Relaxed structures: In0.8125Ga0.1875As/In0.6875Al0.3125As on InP(001)

Each layer is strained to the substrate's lattice, and an alloy is one quasirandom cell.

A superlattice of the two layers (Al6As48Ga5In37), relaxed in r2SCAN:
96
Lattice="8.3226 0 0 0 8.3226 0 0 0 36.4646" pbc="T T T"
Ga 4.177 4.179 0.805
In 8.3 4.177 0.758
In 4.178 8.306 0.825
In 8.294 8.303 0.869
As 2.165 4.161 2.204
As 6.154 4.251 2.294
As 2.096 0.004 2.365
As 6.211 8.217 2.454
In 2.123 2.132 3.845
In 6.207 2.119 3.84
In 2.109 6.194 3.843
Ga 6.196 6.188 3.842
As 0.003 2.085 5.345
As 8.218 6.219 5.252
As 4.249 6.139 5.37
As 4.166 2.179 5.461
Ga 4.182 4.178 6.869
In 8.308 4.177 6.871
In 4.176 8.3 6.877
In 8.303 8.292 6.871
As 2.184 4.176 8.305
As 6.143 4.162 8.332
As 2.087 8.316 8.436
As 6.232 0 8.464
In 2.124 2.132 9.959
In 6.206 2.13 9.965
In 2.123 6.198 9.954
In 6.202 6.195 9.96
As 8.317 2.119 11.487
As 0.001 6.202 11.459
As 4.176 2.194 11.609
As 4.163 6.137 11.583
In 4.18 8.312 13.031
In 8.295 8.306 12.992
Ga 4.178 4.184 13.069
In 8.301 4.179 13.093
As 2.067 0.003 14.524
As 2.193 4.166 14.506
As 6.126 4.257 14.596
As 6.247 8.228 14.617
In 2.125 2.079 16.074
In 6.203 2.077 16.076
In 2.115 6.251 16.079
Ga 6.197 6.251 16.074
As 8.22 6.235 17.483
As 0.005 2.087 17.574
As 4.257 6.35 17.603
As 4.162 1.974 17.696
In 4.178 4.183 19.093
In 8.304 4.184 19.092
Al 4.18 8.305 19.111
In 8.306 8.3 19.108
As 6.132 0.009 20.595
As 2.08 4.18 20.629
As 2.192 8.298 20.566
As 6.242 4.149 20.658
In 2.121 2.072 22.166
In 6.206 2.072 22.214
In 2.123 6.248 22.203
In 6.206 6.248 22.17
As 0.013 2.071 23.716
As 8.308 6.254 23.69
As 4.151 2.182 23.833
As 4.185 6.139 23.809
Al 4.179 4.177 25.278
In 8.302 4.178 25.274
In 4.182 8.309 25.265
In 8.298 8.309 25.271
As 2.189 4.264 26.717
As 6.131 4.16 26.806
As 2.082 8.222 26.783
As 6.238 0.003 26.874
In 2.118 2.09 28.19
Al 6.207 2.084 28.193
Al 2.115 6.237 28.188
Al 6.211 6.24 28.19
As 0.004 6.228 29.481
As 8.223 2.093 29.571
As 4.161 6.337 29.597
As 4.265 1.986 29.687
In 4.177 4.182 31.112
In 8.308 4.184 31.108
Al 4.177 8.304 31.105
In 8.309 8.3 31.105
As 2.194 0.009 32.561
As 2.079 4.147 32.649
As 6.13 8.301 32.585
As 6.245 4.177 32.675
In 2.12 2.062 34.215
In 6.207 2.061 34.179
In 2.12 6.256 34.167
In 6.206 6.258 34.212
As 8.304 2.036 35.724
As 0.012 6.284 35.695
As 4.186 2.168 35.837
As 4.152 6.154 35.81
